Relaxed crystal structures

Y2Co7 (R-3m), relaxed in r2SCAN:
{"group": "R-3m", "cell": {"a": 5.018, "c": 35.62}, "sites": [["Y", "6c", 0, 0, 0.0519], ["Y", "6c", 0, 0, 0.1496], ["Co", "3b", 0, 0, 0.5], ["Co", "6c", 0, 0, 0.2767], ["Co", "6c", 0, 0, 0.3855], ["Co", "9e", 0.5, 0, 0], ["Co", "18h", 0.4948, 0.5052, 0.1083]]}

Co2N (Pnnm), relaxed in r2SCAN:
{"group": "Pnnm", "cell": {"a": 4.576, "b": 4.297, "c": 2.796}, "sites": [["N", "2a", 0, 0, 0], ["Co", "4g", 0.3274, 0.2603, 0]]}

Co5H (I4/m), relaxed in r2SCAN:
{"group": "I4/m", "cell": {"a": 5.637, "c": 3.558}, "sites": [["Co", "2a", 0, 0, 0], ["Co", "8h", 0.1935, 0.3977, 0], ["H", "2b", 0, 0, 0.5]]}

Co5H (I4/m), relaxed in PBE:
{"group": "I4/m", "cell": {"a": 5.624, "c": 3.566}, "sites": [["Co", "2a", 0, 0, 0], ["Co", "8h", 0.1944, 0.3985, 0], ["H", "2b", 0, 0, 0.5]]}

Co4RhH (I4/m), relaxed in r2SCAN:
{"group": "I4/m", "cell": {"a": 5.773, "c": 3.631}, "sites": [["Rh", "2a", 0, 0, 0], ["Co", "8h", 0.1871, 0.4037, 0], ["H", "2b", 0, 0, 0.5]]}

Mn2Co6H (Fm-3m), relaxed in r2SCAN:
{"group": "Fm-3m", "cell": {"a": 7.257}, "sites": [["Mn", "8c", 0.25, 0.25, 0.25], ["Co", "24e", 0.255, 0, 0], ["H", "4a", 0, 0, 0]]}

Co5H (P-3m1), relaxed in r2SCAN:
{"group": "P-3m1", "cell": {"a": 2.514, "c": 10.177}, "sites": [["Co", "1a", 0, 0, 0], ["Co", "2d", "1/3", "2/3", 0.1982], ["Co", "2d", "1/3", "2/3", 0.6073], ["H", "1b", 0, 0, 0.5]]}

Co5H (C2221), relaxed in r2SCAN:
{"group": "C222_1", "cell": {"a": 12.54, "b": 4.359, "c": 4.028}, "sites": [["Co", "4b", 0, 0.3263, 0.25], ["Co", "8c", 0.2022, 0.3304, 0.2465], ["Co", "8c", 0.3994, 0.3397, 0.2553], ["H", "4a", 0.4008, 0, 0]]}

Co5H (C2/c), relaxed in r2SCAN:
{"group": "C2/c", "cell": {"a": 12.574, "b": 4.351, "c": 4.748, "beta": 122.01}, "sites": [["Co", "4e", 0, 0.0835, 0.25], ["Co", "8f", 0.1972, 0.0865, 0.2485], ["Co", "8f", 0.4036, 0.0814, 0.2553], ["H", "4c", 0.25, 0.25, 0]]}

Co5H (P-1), relaxed in r2SCAN:
{"group": "P-1", "cell": {"a": 6.648, "b": 4.349, "c": 4.755, "alpha": 89.98, "beta": 119.92, "gamma": 70.89}, "sites": [["Co", "2i", 0.3039, 0.1868, 0.2579], ["Co", "2i", 0.6992, 0.9804, 0.2567], ["Co", "2i", 0.1042, 0.7746, 0.2587], ["Co", "2i", 0.5065, 0.5778, 0.2576], ["Co", "2i", 0.9026, 0.3879, 0.2585], ["H", "2i", 0.1999, 0.9001, -0.0014]]}

MnCo4Ga (P3m1), relaxed in r2SCAN:
{"group": "P3m1", "cell": {"a": 4.026, "c": 4.957}, "sites": [["Ga", "1a", 0, 0, 0], ["Co", "1b", "1/3", "2/3", 0.1577], ["Mn", "1c", "2/3", "1/3", 0.3145], ["Co", "1a", 0, 0, 0.5036], ["Co", "1b", "1/3", "2/3", 0.6579], ["Co", "1c", "2/3", "1/3", 0.8083]]}

MnCo4Ga (Cmmm), relaxed in r2SCAN:
{"group": "Cmmm", "cell": {"a": 8.81, "b": 3.998, "c": 3.985}, "sites": [["Ga", "2a", 0, 0, 0], ["Mn", "2c", 0.5, 0, 0.5], ["Co", "4g", 0.3227, 0, 0], ["Co", "4h", 0.1747, 0, 0.5]]}

MnCo4Al (Cmmm), relaxed in r2SCAN:
{"group": "Cmmm", "cell": {"a": 8.718, "b": 4.007, "c": 3.998}, "sites": [["Al", "2a", 0, 0, 0], ["Mn", "2c", 0.5, 0, 0.5], ["Co", "4g", 0.323, 0, 0], ["Co", "4h", 0.1744, 0, 0.5]]}
